Relaxed crystal structures

Na5Tb4Si4O16F (I-4), relaxed in r2SCAN:
{"group": "I-4", "cell": {"a": 11.589, "c": 5.411}, "sites": [["Na", "2a", 0, 0, 0], ["Na", "8g", 0.0891, 0.3945, 0.4887], ["Tb", "8g", 0.1157, 0.8177, 0.4761], ["Si", "8g", 0.1036, 0.2471, 0.989], ["O", "8g", 0.0339, 0.208, 0.7417], ["O", "8g", 0.0486, 0.1853, 0.2313], ["O", "8g", 0.1092, 0.3869, 0.0191], ["O", "8g", 0.2032, 0.7644, 0.0657], ["F", "2b", 0, 0, 0.5]]}

Na5Nd4Si4O16F (I-4), relaxed in r2SCAN:
{"group": "I-4", "cell": {"a": 11.923, "c": 5.484}, "sites": [["Na", "2a", 0, 0, 0], ["Na", "8g", 0.0886, 0.3945, 0.4845], ["Nd", "8g", 0.1172, 0.8159, 0.4789], ["Si", "8g", 0.1016, 0.2477, 0.9905], ["O", "8g", 0.0362, 0.2155, 0.7395], ["O", "8g", 0.0463, 0.184, 0.2231], ["O", "8g", 0.106, 0.3835, 0.0294], ["O", "8g", 0.2021, 0.7698, 0.0531], ["F", "2b", 0, 0, 0.5]]}

Na5Nd4Ge4O16F (I-4), relaxed in r2SCAN:
{"group": "I-4", "cell": {"a": 12.043, "c": 5.692}, "sites": [["Na", "2a", 0, 0, 0], ["Na", "8g", 0.0873, 0.3953, 0.4748], ["Nd", "8g", 0.1155, 0.8182, 0.474], ["Ge", "8g", 0.1026, 0.2478, 0.9894], ["O", "8g", 0.0345, 0.2167, 0.7248], ["O", "8g", 0.0463, 0.173, 0.2233], ["O", "8g", 0.107, 0.3912, 0.0412], ["O", "8g", 0.2044, 0.7603, 0.078], ["F", "2b", 0, 0, 0.5]]}

Na5Ca4(AsO4)4F (I-4), relaxed in r2SCAN:
{"group": "I-4", "cell": {"a": 11.805, "c": 5.641}, "sites": [["Na", "2a", 0, 0, 0], ["Na", "8g", 0.0886, 0.389, 0.4775], ["Ca", "8g", 0.1093, 0.8257, 0.477], ["As", "8g", 0.1062, 0.249, 0.9847], ["O", "8g", 0.0364, 0.2226, 0.7283], ["O", "8g", 0.0481, 0.1742, 0.2087], ["O", "8g", 0.1011, 0.3896, 0.0438], ["O", "8g", 0.2099, 0.759, 0.072], ["F", "2b", 0, 0, 0.5]]}

Na5Ca4V4O16F (I-4), relaxed in r2SCAN:
{"group": "I-4", "cell": {"a": 11.83, "c": 5.683}, "sites": [["Na", "2a", 0, 0, 0], ["Na", "8g", 0.0884, 0.388, 0.4742], ["Ca", "8g", 0.1096, 0.8274, 0.4769], ["V", "8g", 0.1061, 0.2498, 0.9853], ["O", "8g", 0.0361, 0.221, 0.7282], ["O", "8g", 0.0468, 0.1763, 0.2141], ["O", "8g", 0.1045, 0.3921, 0.0405], ["O", "8g", 0.2098, 0.7584, 0.0658], ["F", "2b", 0, 0, 0.5]]}

KNa4Ca4V4O16F (I-4), relaxed in r2SCAN:
{"group": "I-4", "cell": {"a": 11.957, "c": 5.682}, "sites": [["K", "2a", 0, 0, 0], ["Na", "8g", 0.0879, 0.3839, 0.4796], ["Ca", "8g", 0.1093, 0.8264, 0.4828], ["V", "8g", 0.1076, 0.2521, 0.9934], ["O", "8g", 0.0373, 0.2112, 0.7449], ["O", "8g", 0.0485, 0.1933, 0.239], ["O", "8g", 0.1084, 0.3947, 0.0224], ["O", "8g", 0.2087, 0.7587, 0.0427], ["F", "2b", 0, 0, 0.5]]}

KNa4Ca4(AsO4)4F (I-4), relaxed in r2SCAN:
{"group": "I-4", "cell": {"a": 11.928, "c": 5.634}, "sites": [["K", "2a", 0, 0, 0], ["Na", "8g", 0.0879, 0.3851, 0.4815], ["Ca", "8g", 0.1096, 0.8245, 0.481], ["As", "8g", 0.1074, 0.2516, 0.9924], ["O", "8g", 0.0368, 0.2121, 0.7458], ["O", "8g", 0.0502, 0.1931, 0.2367], ["O", "8g", 0.1048, 0.3928, 0.0235], ["O", "8g", 0.2084, 0.7597, 0.0526], ["F", "2b", 0, 0, 0.5]]}

Na5Pr4Ge4O16F (I-4), relaxed in r2SCAN:
{"group": "I-4", "cell": {"a": 12.128, "c": 5.711}, "sites": [["Na", "2a", 0, 0, 0], ["Na", "8g", 0.0868, 0.3954, 0.474], ["Pr", "8g", 0.1159, 0.8177, 0.4743], ["Ge", "8g", 0.1019, 0.248, 0.9895], ["O", "8g", 0.0352, 0.2196, 0.7235], ["O", "8g", 0.0458, 0.1722, 0.2204], ["O", "8g", 0.1061, 0.3902, 0.0447], ["O", "8g", 0.2038, 0.7618, 0.0748], ["F", "2b", 0, 0, 0.5]]}

KNa4Ca4(AsO4)4F (I4/m), relaxed in r2SCAN:
{"group": "I4/m", "cell": {"a": 11.938, "c": 5.647}, "sites": [["K", "2a", 0, 0, 0], ["Na", "8h", 0.1145, 0.4123, 0], ["Ca", "8h", 0.3244, 0.6077, 0], ["As", "8h", 0.109, 0.7492, 0], ["O", "8h", 0.1054, 0.6072, 0], ["O", "8h", 0.2079, 0.2432, 0], ["O", "16i", 0.045, 0.7986, 0.2455], ["F", "2b", 0, 0, 0.5]]}

KNa4Ca4(AsO4)4F (P1), relaxed in r2SCAN:
{"group": "P1", "cell": {"a": 8.857, "b": 8.924, "c": 5.654, "alpha": 71.31, "beta": 72.03, "gamma": 84.68}, "sites": [["Na", "1a", 0, 0, 0], ["K", "1a", 0.4956, 0.2944, 0.1561], ["Na", "1a", 0.5295, 0.6954, 0.897], ["Na", "1a", 0.3065, 0.5168, 0.6504], ["Na", "1a", 0.7087, 0.4655, 0.4785], ["Ca", "1a", 0.9378, 0.7131, 0.6867], ["Ca", "1a", 0.0668, 0.2783, 0.3397], ["Ca", "1a", 0.7178, 0.0575, 0.6588], ["Ca", "1a", 0.2827, 0.9282, 0.4603], ["As", "1a", 0.3528, 0.1307, 0.7871], ["As", "1a", 0.6494, 0.8417, 0.2693], ["As", "1a", 0.1444, 0.6429, 0.1613], ["As", "1a", 0.8677, 0.3558, 0.9358], ["O", "1a", 0.2381, 0.1653, 0.5845], ["O", "1a", 0.7459, 0.8113, 0.9794], ["O", "1a", 0.1853, 0.7372, 0.3517], ["O", "1a", 0.8156, 0.2576, 0.2617], ["O", "1a", 0.2317, 0.1189, 0.0886], ["O", "1a", 0.7818, 0.8693, 0.4128], ["O", "1a", 0.1254, 0.7738, 0.8806], ["O", "1a", 0.8658, 0.228, 0.771], ["O", "1a", 0.4905, 0.2767, 0.6769], ["O", "1a", 0.5255, 0.6889, 0.4701], ["O", "1a", 0.2913, 0.5138, 0.0957], ["O", "1a", 0.7358, 0.5024, 0.8746], ["O", "1a", 0.9743, 0.5423, 0.3465], ["O", "1a", 0.0458, 0.4379, 0.8668], ["O", "1a", 0.5437, 0.006, 0.1854], ["O", "1a", 0.4492, 0.9618, 0.7563], ["F", "1a", -0.0045, -0.0022, 0.5462]]}
